Relaxed structures: Pm-3m LiTl(100) on P4/mmm CoPt(001)

5 cells of LiTl(100) on 8 of CoPt(001), with [02-1] along [110]; the film is strained by −1.5% and −1.5% in the plane and +1.9% along its normal. The learned potential PET-MAD placed the film on the substrate, for up to three pairs of terminations. DFT then relaxed up to 6 Å on each side of the interface, with the rest of the substrate held and the rest of the film rigid, and the same atoms of each slab alone.

The interface (32 Co, 20 Li, 32 Pt and 20 Tl atoms), relaxed in r2SCAN+rVV10:
104
Lattice="5.3438 5.3438 0 -5.3438 5.3438 0 0 0 40.32" pbc="T T F"
Pt -1.336 1.336 6.903
Pt 1.336 1.336 6.903
Pt -4.008 4.008 6.903
Pt -1.336 4.008 6.903
Pt 1.336 4.008 6.903
Pt 4.008 4.008 6.903
Pt -1.336 6.68 6.903
Pt 1.336 6.68 6.903
Co 0 0 8.759
Co -2.672 2.672 8.759
Co 0 2.672 8.759
Co 2.672 2.672 8.759
Co -2.672 5.344 8.759
Co 0 5.344 8.759
Co 2.672 5.344 8.759
Co 0 8.016 8.759
Pt -1.336 1.336 10.614
Pt 1.336 1.336 10.614
Pt -4.008 4.008 10.614
Pt -1.336 4.008 10.614
Pt 1.336 4.008 10.614
Pt 4.008 4.008 10.614
Pt -1.336 6.68 10.614
Pt 1.336 6.68 10.614
Co 0 0 12.47
Co -2.672 2.672 12.47
Co 0 2.672 12.47
Co 2.672 2.672 12.47
Co -2.672 5.344 12.47
Co 0 5.344 12.47
Co 2.672 5.344 12.47
Co 0 8.016 12.47
Pt -1.336 1.336 14.325
Pt 1.336 1.336 14.325
Pt -4.008 4.008 14.325
Pt -1.336 4.008 14.325
Pt 1.336 4.008 14.325
Pt 4.008 4.008 14.325
Pt -1.336 6.68 14.325
Pt 1.336 6.68 14.325
Co -0.002 0.003 16.145
Co -2.665 2.675 16.152
Co -0.002 2.682 16.168
Co 2.671 2.679 16.15
Co -2.666 5.344 16.161
Co 0.001 5.339 16.157
Co 2.666 5.339 16.164
Co -0.003 8.011 16.156
Pt 1.326 1.339 18.002
Pt -4.002 4.011 17.988
Pt -1.331 4.004 18.04
Pt 1.347 4.016 18.03
Pt -1.341 6.681 18.004
Pt 1.332 6.69 18.008
Pt 3.999 6.675 18.006
Pt -1.324 9.35 18.005
Co 0.035 2.656 19.809
Co -0.023 5.346 19.798
Co 2.682 5.316 19.821
Co -2.681 5.385 19.802
Co -2.658 8.01 19.799
Co -0.031 8.043 19.834
Co 2.657 8.023 19.819
Co 0.012 10.669 19.818
Li -1.25 4.043 21.581
Li 1.432 3.963 21.622
Li 1.338 1.464 21.729
Li -1.521 6.643 21.704
Li -1.285 9.262 21.812
Tl -1.27 1.295 21.912
Tl -3.908 4.215 21.991
Tl 1.061 6.549 21.956
Tl -2.647 7.97 23.891
Tl -0.053 3.645 23.974
Li -2.633 2.647 24.059
Li -2.276 5.278 24.234
Li 2.285 5.363 24.211
Li -0.032 7.603 24.348
Li 0.082 0.186 24.442
Tl -0.848 2.263 26.637
Tl 3.427 4.4 26.637
Tl 0.221 5.469 26.637
Tl -2.986 6.538 26.637
Tl 1.289 8.675 26.637
Li 1.289 3.332 28.384
Li -1.917 4.4 28.384
Li -5.123 5.469 28.384
Li 2.358 6.538 28.384
Li -0.848 7.607 28.384
Tl -0.852 2.258 30.117
Tl 3.423 4.396 30.117
Tl 0.217 5.465 30.117
Tl -2.989 6.533 30.117
Tl 1.286 8.671 30.117
Li 1.29 3.327 31.715
Li -1.916 4.396 31.715
Li -5.122 5.465 31.715
Li 2.359 6.534 31.715
Li -0.847 7.602 31.715
Tl -0.849 2.251 33.611
Tl 3.426 4.388 33.611
Tl 0.22 5.457 33.611
Tl -2.987 6.526 33.611
Tl 1.289 8.663 33.611

The strained slab of Pm-3m LiTl(100) alone (20 Li and 20 Tl atoms), relaxed in r2SCAN+rVV10:
40
Lattice="5.3438 5.3438 0 -5.3438 5.3438 0 0 0 25.6" pbc="T T F"
Li 1.242 3.344 6.139
Li -1.964 4.413 6.139
Li -5.17 5.481 6.139
Li 2.311 6.55 6.139
Li -0.895 7.619 6.139
Tl -0.895 2.275 7.878
Tl 3.38 4.413 7.878
Tl 0.173 5.481 7.878
Tl -3.033 6.55 7.878
Tl 1.242 8.688 7.878
Li 1.243 3.343 9.867
Li -1.964 4.412 9.867
Li -5.17 5.481 9.867
Li 2.311 6.55 9.867
Li -0.895 7.618 9.867
Tl -0.895 2.274 11.785
Tl 3.38 4.412 11.785
Tl 0.174 5.481 11.785
Tl -3.032 6.549 11.785
Tl 1.243 8.687 11.785
Li 1.243 3.343 13.532
Li -1.963 4.412 13.532
Li -5.17 5.481 13.532
Li 2.312 6.549 13.532
Li -0.895 7.618 13.532
Tl -0.898 2.27 15.266
Tl 3.377 4.407 15.266
Tl 0.171 5.476 15.266
Tl -3.036 6.545 15.266
Tl 1.239 8.682 15.266
Li 1.244 3.339 16.863
Li -1.962 4.407 16.863
Li -5.169 5.476 16.863
Li 2.313 6.545 16.863
Li -0.894 7.614 16.863
Tl -0.895 2.262 18.759
Tl 3.38 4.4 18.759
Tl 0.173 5.469 18.759
Tl -3.033 6.537 18.759
Tl 1.242 8.675 18.759

The interface (32 Co, 20 Li, 32 Pt and 20 Tl atoms), relaxed in r2SCAN+rVV10:
104
Lattice="5.3438 5.3438 0 -5.3438 5.3438 0 0 0 40.32" pbc="T T F"
Co 0 0 6.766
Co -2.672 2.672 6.766
Co 0 2.672 6.766
Co 2.672 2.672 6.766
Co -2.672 5.344 6.766
Co 0 5.344 6.766
Co 2.672 5.344 6.766
Co 0 8.016 6.766
Pt -1.336 1.336 8.622
Pt 1.336 1.336 8.622
Pt -4.008 4.008 8.622
Pt -1.336 4.008 8.622
Pt 1.336 4.008 8.622
Pt 4.008 4.008 8.622
Pt -1.336 6.68 8.622
Pt 1.336 6.68 8.622
Co 0 0 10.477
Co -2.672 2.672 10.477
Co 0 2.672 10.477
Co 2.672 2.672 10.477
Co -2.672 5.344 10.477
Co 0 5.344 10.477
Co 2.672 5.344 10.477
Co 0 8.016 10.477
Pt -1.336 1.336 12.333
Pt 1.336 1.336 12.333
Pt -4.008 4.008 12.333
Pt -1.336 4.008 12.333
Pt 1.336 4.008 12.333
Pt 4.008 4.008 12.333
Pt -1.336 6.68 12.333
Pt 1.336 6.68 12.333
Co 0 0 14.189
Co -2.672 2.672 14.189
Co 0 2.672 14.189
Co 2.672 2.672 14.189
Co -2.672 5.344 14.189
Co 0 5.344 14.189
Co 2.672 5.344 14.189
Co 0 8.016 14.189
Pt -1.336 1.335 16.029
Pt 1.335 1.337 16.042
Pt -4.007 4.007 16.034
Pt -1.335 4.008 16.026
Pt 1.337 4.008 16.031
Pt -1.335 6.683 16.033
Pt 1.336 6.681 16.035
Pt -1.334 9.351 16.029
Co -2.658 2.679 17.895
Co -0.011 2.667 17.899
Co -0.012 5.339 17.894
Co 2.688 5.331 17.887
Co -2.673 5.356 17.882
Co -2.664 8.02 17.892
Co -0.008 8.042 17.906
Co 0.004 10.669 17.898
Pt 1.337 6.682 19.634
Pt -3.996 4.008 19.698
Pt -1.342 4.016 19.683
Pt 1.33 4.011 19.654
Pt -4.006 6.674 19.7
Pt -1.332 6.688 19.674
Pt 4.011 6.671 19.67
Pt -1.327 9.356 19.722
Li -0.018 2.721 21.404
Li 2.521 5.32 21.44
Li -0.017 5.441 21.412
Li 2.742 7.845 21.441
Li 0.113 8.064 21.541
Tl -2.601 8.012 21.968
Tl 5.061 5.461 22.14
Tl -2.617 4.976 22.163
Tl 1.565 6.757 23.603
Tl 0.425 4.05 23.704
Li -1.162 6.392 24.262
Li 1.402 1.469 24.462
Li 3.261 4.527 24.516
Li 0.857 9.233 24.593
Li -1.485 2.4 24.727
Tl -0.32 0.436 26.665
Tl 0.749 3.642 26.665
Tl -2.457 4.711 26.665
Tl 1.818 6.848 26.665
Tl -1.389 7.917 26.665
Li -1.389 2.573 28.412
Li 2.886 4.71 28.412
Li -0.32 5.779 28.412
Li -3.526 6.848 28.412
Li 0.749 8.986 28.412
Tl -0.323 0.431 30.146
Tl 0.746 3.637 30.146
Tl -2.461 4.706 30.146
Tl 1.814 6.843 30.146
Tl -1.392 7.912 30.146
Li -1.387 2.569 31.744
Li 2.888 4.706 31.744
Li -0.319 5.775 31.744
Li -3.525 6.844 31.744
Li 0.75 8.981 31.744
Tl -0.321 0.423 33.639
Tl 0.748 3.63 33.639
Tl -2.458 4.698 33.639
Tl 1.817 6.836 33.639
Tl -1.389 7.905 33.639

The interface (32 Co, 20 Li, 32 Pt and 20 Tl atoms), relaxed in r2SCAN+rVV10:
104
Lattice="5.3438 5.3438 0 -5.3438 5.3438 0 0 0 40.32" pbc="T T F"
Pt -1.336 1.336 6.705
Pt 1.336 1.336 6.705
Pt -4.008 4.008 6.705
Pt -1.336 4.008 6.705
Pt 1.336 4.008 6.705
Pt 4.008 4.008 6.705
Pt -1.336 6.68 6.705
Pt 1.336 6.68 6.705
Co 0 0 8.561
Co -2.672 2.672 8.561
Co 0 2.672 8.561
Co 2.672 2.672 8.561
Co -2.672 5.344 8.561
Co 0 5.344 8.561
Co 2.672 5.344 8.561
Co 0 8.016 8.561
Pt -1.336 1.336 10.417
Pt 1.336 1.336 10.417
Pt -4.008 4.008 10.417
Pt -1.336 4.008 10.417
Pt 1.336 4.008 10.417
Pt 4.008 4.008 10.417
Pt -1.336 6.68 10.417
Pt 1.336 6.68 10.417
Co 0 0 12.272
Co -2.672 2.672 12.272
Co 0 2.672 12.272
Co 2.672 2.672 12.272
Co -2.672 5.344 12.272
Co 0 5.344 12.272
Co 2.672 5.344 12.272
Co 0 8.016 12.272
Pt -1.336 1.336 14.128
Pt 1.336 1.336 14.128
Pt -4.008 4.008 14.128
Pt -1.336 4.008 14.128
Pt 1.336 4.008 14.128
Pt 4.008 4.008 14.128
Pt -1.336 6.68 14.128
Pt 1.336 6.68 14.128
Co -2.659 2.668 15.942
Co -0.007 0.011 15.976
Co 0.02 2.661 15.963
Co 2.666 2.667 15.993
Co 0.001 5.333 15.954
Co 2.687 5.316 15.969
Co -2.679 5.369 15.963
Co -0.024 8.02 15.951
Pt 1.338 6.672 17.745
Pt -4.011 4.017 17.762
Pt -1.331 4.006 17.772
Pt 1.345 4.002 17.848
Pt -1.342 6.672 17.833
Pt 4.01 6.671 17.813
Pt 1.332 1.343 17.893
Pt -1.335 9.338 17.869
Co -2.722 2.736 19.542
Co -2.673 5.26 19.633
Co -0.001 5.344 19.6
Co 2.667 5.419 19.618
Co 0.115 7.942 19.623
Co -0.102 2.72 19.669
Co -2.641 7.996 19.697
Co 0.021 10.631 19.667
Tl 1.374 4.299 21.717
Tl 1.045 1.205 21.823
Li -3.489 3.912 21.807
Tl -1.286 5.988 21.826
Tl 3.334 6.998 21.752
Tl -0.885 9.13 21.776
Li 0.858 6.551 23.46
Li -0.379 3.194 23.559
Li -2.522 7.822 23.68
Li 3.815 5.457 23.927
Tl -1.463 5.474 25.186
Tl 0.806 1.131 25.284
Tl 2.771 7.739 25.292
Tl -0.25 8.717 25.272
Tl 1.653 4.417 25.427
Li -0.377 3.36 27.23
Li -3.584 4.429 27.23
Li 3.898 5.498 27.23
Li 0.691 6.567 27.23
Li -2.515 7.636 27.23
Tl 0.691 1.223 28.977
Tl 1.76 4.429 28.977
Tl -1.446 5.498 28.977
Tl 2.829 7.636 28.977
Tl -0.377 8.704 28.977
Li -0.378 3.364 30.677
Li -3.585 4.433 30.677
Li 3.897 5.502 30.677
Li 0.69 6.571 30.677
Li -2.516 7.639 30.677
Tl 0.685 1.226 32.409
Tl 1.754 4.432 32.409
Tl -1.453 5.501 32.409
Tl 2.822 7.638 32.409
Tl -0.384 8.707 32.409
Li -0.386 3.361 33.923
Li -3.593 4.43 33.923
Li 3.889 5.499 33.923
Li 0.682 6.567 33.923
Li -2.524 7.636 33.923

The strained slab of Pm-3m LiTl(100) alone (20 Li and 20 Tl atoms), relaxed in r2SCAN+rVV10:
40
Lattice="5.3438 5.3438 0 -5.3438 5.3438 0 0 0 25.6" pbc="T T F"
Tl 0.693 1.2 6.332
Tl 1.761 4.405 6.34
Tl -1.443 5.475 6.338
Tl 2.827 7.609 6.333
Tl -0.381 8.678 6.335
Li -0.377 3.337 8.281
Li -3.584 4.406 8.28
Li 3.898 5.474 8.284
Li 0.692 6.543 8.285
Li -2.515 7.612 8.284
Tl 0.692 1.2 10.12
Tl 1.76 4.406 10.123
Tl -1.446 5.474 10.121
Tl 2.829 7.613 10.12
Tl -0.377 8.681 10.121
Li -0.377 3.338 12.079
Li -3.583 4.407 12.079
Li 3.898 5.476 12.079
Li 0.692 6.544 12.079
Li -2.514 7.613 12.079
Tl 0.692 1.2 13.826
Tl 1.761 4.407 13.826
Tl -1.445 5.476 13.826
Tl 2.83 7.613 13.826
Tl -0.377 8.682 13.826
Li -0.378 3.342 15.526
Li -3.584 4.411 15.526
Li 3.897 5.479 15.526
Li 0.691 6.548 15.526
Li -2.515 7.617 15.526
Tl 0.686 1.203 17.258
Tl 1.754 4.41 17.258
Tl -1.452 5.478 17.258
Tl 2.823 7.616 17.258
Tl -0.383 8.684 17.258
Li -0.386 3.339 18.772
Li -3.592 4.408 18.772
Li 3.889 5.476 18.772
Li 0.683 6.545 18.772
Li -2.523 7.614 18.772
